Relaxed structures from a DFT study of the reaction AsH3(g) → AsH2* + H* (dissociative adsorption) at two atoms of one trimer (bare As and bare As) on clean GaAs(111)B-2×2

They can include metastable forms and reference structures, such as a clean host or a free molecule. Learned potentials proposed many of the starting structures, and made any amorphous part.

A slab (As49Ga36H21), relaxed in r2SCAN+rVV10 with the first 45 atoms held:
106
Lattice="13.834 0 0 6.917 11.9806 0 0 0 30" pbc="T T F"
H 3.171 0.087 6
H 5.406 1.204 6
H 12.173 2.704 6
H 10.088 4.08 6
H 12.323 5.197 6
H 5.256 6.697 6
H 17.005 8.073 6
H 5.406 9.191 6
H 12.173 10.691 6
As 4.611 0 6.51
As 11.528 3.994 6.51
As 4.611 7.987 6.51
H 11.528 0 7.4
H 1.153 1.997 7.4
H 8.07 1.997 7.4
H 4.611 3.994 7.4
H 8.07 5.99 7.4
H 14.987 5.99 7.4
H 11.528 7.987 7.4
H 8.07 9.984 7.4
H 14.987 9.984 7.4
Ga 4.611 0 8.97
Ga 11.528 0 8.97
Ga 1.153 1.997 8.97
Ga 8.07 1.997 8.97
Ga 4.611 3.994 8.97
Ga 11.528 3.994 8.97
Ga 8.07 5.99 8.97
Ga 14.987 5.99 8.97
Ga 4.611 7.987 8.97
Ga 11.528 7.987 8.97
Ga 8.07 9.984 8.97
Ga 14.987 9.984 8.97
As 0 0 9.785
As 6.917 0 9.785
As 3.458 1.997 9.785
As 10.375 1.997 9.785
As 6.917 3.994 9.785
As 13.834 3.994 9.785
As 3.459 5.99 9.785
As 10.376 5.99 9.785
As 6.917 7.987 9.785
As 13.834 7.987 9.785
As 10.376 9.984 9.785
As 17.293 9.984 9.785
Ga 13.781 0 12.2
Ga 3.499 2.017 12.223
Ga 10.416 1.975 12.225
Ga 6.866 3.994 12.199
Ga 3.499 5.97 12.223
Ga 10.416 6.012 12.225
Ga 13.782 7.986 12.2
Ga 10.417 9.962 12.225
Ga 17.335 10.005 12.225
Ga 13.81 3.993 12.269
Ga 6.897 7.989 12.269
Ga 13.814 11.978 12.269
As 2.299 -0.001 12.836
As 9.217 3.993 12.837
As 16.133 7.987 12.837
As 5.771 2.003 13.123
As 12.686 1.987 13.131
As 2.31 3.993 13.07
As 5.771 5.983 13.125
As 12.687 5.998 13.131
As 9.229 7.987 13.08
As 5.77 9.992 13.132
As 12.687 9.974 13.131
As 16.146 11.979 13.079
Ga 2.305 0 15.194
Ga 9.222 3.995 15.194
Ga 16.141 7.987 15.194
Ga 12.588 1.84 15.615
Ga 5.676 2.147 15.602
Ga 2.479 3.993 15.568
Ga 5.676 5.838 15.604
Ga 12.589 6.145 15.615
Ga 9.402 7.988 15.583
Ga 12.592 9.825 15.615
Ga 19.508 10.139 15.616
Ga 16.319 11.979 15.581
As 4.527 -0.001 16.187
As 1.195 1.926 16.179
As 8.112 2.067 16.179
As 11.441 3.992 16.193
As 8.111 5.918 16.183
As 15.029 6.06 16.178
As 18.361 7.985 16.19
As 15.03 9.91 16.186
As 8.113 10.057 16.186
As 4.6 3.992 16.737
As 11.517 7.985 16.767
As 18.433 11.979 16.767
As 3.745 0.009 18.505
As 1.597 1.252 18.5
As 8.499 2.748 18.5
As 10.648 3.993 18.51
As 8.494 5.233 18.504
As 15.425 6.735 18.499
As 17.576 7.973 18.509
As 15.428 9.222 18.504
As 8.512 10.745 18.504
H 5.155 2.809 20.001
H 3.297 3.94 19.999
As 4.738 4.215 20.388
H 4.478 3.793 21.828

A slab (As49Ga36H21), relaxed in r2SCAN+rVV10 with the first 45 atoms held:
106
Lattice="13.834 0 0 6.917 11.9806 0 0 0 30" pbc="T T F"
H 3.171 0.087 6
H 5.406 1.204 6
H 12.173 2.704 6
H 10.088 4.08 6
H 12.323 5.197 6
H 5.256 6.697 6
H 17.005 8.073 6
H 5.406 9.191 6
H 12.173 10.691 6
As 4.611 0 6.51
As 11.528 3.994 6.51
As 4.611 7.987 6.51
H 11.528 0 7.4
H 1.153 1.997 7.4
H 8.07 1.997 7.4
H 4.611 3.994 7.4
H 8.07 5.99 7.4
H 14.987 5.99 7.4
H 11.528 7.987 7.4
H 8.07 9.984 7.4
H 14.987 9.984 7.4
Ga 4.611 0 8.97
Ga 11.528 0 8.97
Ga 1.153 1.997 8.97
Ga 8.07 1.997 8.97
Ga 4.611 3.994 8.97
Ga 11.528 3.994 8.97
Ga 8.07 5.99 8.97
Ga 14.987 5.99 8.97
Ga 4.611 7.987 8.97
Ga 11.528 7.987 8.97
Ga 8.07 9.984 8.97
Ga 14.987 9.984 8.97
As 0 0 9.785
As 6.917 0 9.785
As 3.458 1.997 9.785
As 10.375 1.997 9.785
As 6.917 3.994 9.785
As 13.834 3.994 9.785
As 3.459 5.99 9.785
As 10.376 5.99 9.785
As 6.917 7.987 9.785
As 13.834 7.987 9.785
As 10.376 9.984 9.785
As 17.293 9.984 9.785
Ga 13.783 0.001 12.2
Ga 3.5 2.017 12.224
Ga 10.416 1.975 12.225
Ga 6.867 3.993 12.199
Ga 3.5 5.971 12.224
Ga 10.417 6.012 12.225
Ga 13.782 7.987 12.2
Ga 10.418 9.963 12.225
Ga 17.335 10.006 12.225
Ga 13.81 3.994 12.268
Ga 6.898 7.989 12.269
Ga 13.815 11.979 12.269
As 2.3 0 12.837
As 9.217 3.993 12.838
As 16.134 7.988 12.837
As 9.23 0 13.081
As 5.772 2.003 13.125
As 12.687 1.988 13.13
As 2.311 3.993 13.07
As 5.772 5.983 13.123
As 12.688 5.999 13.13
As 9.231 7.988 13.078
As 5.771 9.993 13.131
As 12.688 9.975 13.132
Ga 2.308 0 15.195
Ga 9.222 3.992 15.195
Ga 16.141 7.987 15.194
Ga 9.403 0 15.584
Ga 12.591 1.84 15.614
Ga 5.677 2.147 15.606
Ga 2.479 3.994 15.567
Ga 5.677 5.839 15.603
Ga 12.59 6.145 15.613
Ga 9.404 7.988 15.58
Ga 12.592 9.826 15.617
Ga 19.51 10.141 15.614
As 4.529 -0.001 16.192
As 1.196 1.926 16.18
As 8.113 2.068 16.187
As 11.444 3.993 16.189
As 8.114 5.919 16.18
As 15.03 6.06 16.179
As 18.363 7.986 16.188
As 15.032 9.91 16.187
As 8.115 10.056 16.183
As 4.599 3.993 16.734
As 11.519 -0.001 16.767
As 11.518 7.985 16.766
As 3.741 0.007 18.51
As 1.591 1.247 18.5
As 8.506 2.756 18.507
As 10.66 3.997 18.506
As 8.51 5.241 18.501
As 15.432 6.731 18.501
As 17.58 7.974 18.507
As 15.429 9.219 18.505
As 8.508 10.74 18.502
H 5.189 5.144 20.002
H 3.349 3.978 20.05
As 4.81 3.722 20.367
H 4.614 4.091 21.831

A slab (As49Ga36H21), relaxed in r2SCAN+rVV10 with the first 45 atoms held:
106
Lattice="13.834 0 0 6.917 11.9806 0 0 0 30" pbc="T T F"
H 3.171 0.087 6
H 5.406 1.204 6
H 12.173 2.704 6
H 10.088 4.08 6
H 12.323 5.197 6
H 5.256 6.697 6
H 17.005 8.073 6
H 5.406 9.191 6
H 12.173 10.691 6
As 4.611 0 6.51
As 11.528 3.994 6.51
As 4.611 7.987 6.51
H 11.528 0 7.4
H 1.153 1.997 7.4
H 8.07 1.997 7.4
H 4.611 3.994 7.4
H 8.07 5.99 7.4
H 14.987 5.99 7.4
H 11.528 7.987 7.4
H 8.07 9.984 7.4
H 14.987 9.984 7.4
Ga 4.611 0 8.97
Ga 11.528 0 8.97
Ga 1.153 1.997 8.97
Ga 8.07 1.997 8.97
Ga 4.611 3.994 8.97
Ga 11.528 3.994 8.97
Ga 8.07 5.99 8.97
Ga 14.987 5.99 8.97
Ga 4.611 7.987 8.97
Ga 11.528 7.987 8.97
Ga 8.07 9.984 8.97
Ga 14.987 9.984 8.97
As 0 0 9.785
As 6.917 0 9.785
As 3.458 1.997 9.785
As 10.375 1.997 9.785
As 6.917 3.994 9.785
As 13.834 3.994 9.785
As 3.459 5.99 9.785
As 10.376 5.99 9.785
As 6.917 7.987 9.785
As 13.834 7.987 9.785
As 10.376 9.984 9.785
As 17.293 9.984 9.785
Ga 3.5 2.018 12.224
Ga 10.417 1.977 12.224
Ga 6.864 3.997 12.199
Ga 3.503 5.971 12.225
Ga 10.415 6.015 12.224
Ga 13.784 7.988 12.199
Ga 10.414 9.961 12.225
Ga 17.337 10.004 12.224
Ga 20.698 11.978 12.199
Ga 6.897 0.001 12.269
Ga 13.813 3.993 12.269
Ga 6.896 7.987 12.273
As 2.298 -0.001 12.835
As 9.215 3.996 12.833
As 16.135 7.988 12.837
As 5.771 2.007 13.126
As 12.688 1.986 13.126
As 2.314 3.995 13.074
As 5.771 5.983 13.138
As 12.686 5.999 13.124
As 9.228 7.987 13.086
As 5.771 9.991 13.137
As 12.686 9.975 13.125
As 16.148 11.979 13.073
Ga 2.303 0.001 15.192
Ga 9.219 3.998 15.189
Ga 16.143 7.99 15.194
Ga 12.591 1.838 15.608
Ga 5.674 2.155 15.607
Ga 2.487 3.997 15.573
Ga 5.672 5.836 15.627
Ga 12.591 6.146 15.604
Ga 9.404 7.987 15.593
Ga 12.59 9.828 15.605
Ga 19.508 10.138 15.626
Ga 16.322 11.979 15.572
As 4.528 0.003 16.176
As 1.197 1.932 16.172
As 8.116 2.063 16.165
As 11.445 3.99 16.174
As 8.113 5.915 16.197
As 15.026 6.062 16.17
As 18.357 7.987 16.207
As 15.024 9.915 16.173
As 8.115 10.059 16.194
As 11.516 0.002 16.767
As 4.599 3.989 16.767
As 11.526 7.986 16.764
As 3.76 0.029 18.496
As 1.613 1.278 18.493
As 8.531 2.708 18.486
As 10.676 3.959 18.494
As 8.523 5.19 18.506
As 15.387 6.743 18.492
As 17.538 7.986 18.52
As 15.386 9.227 18.494
As 8.525 10.776 18.505
H 6.849 7.982 18.924
As 7.268 7.986 20.387
H 6.249 6.908 20.719
H 6.285 9.101 20.702
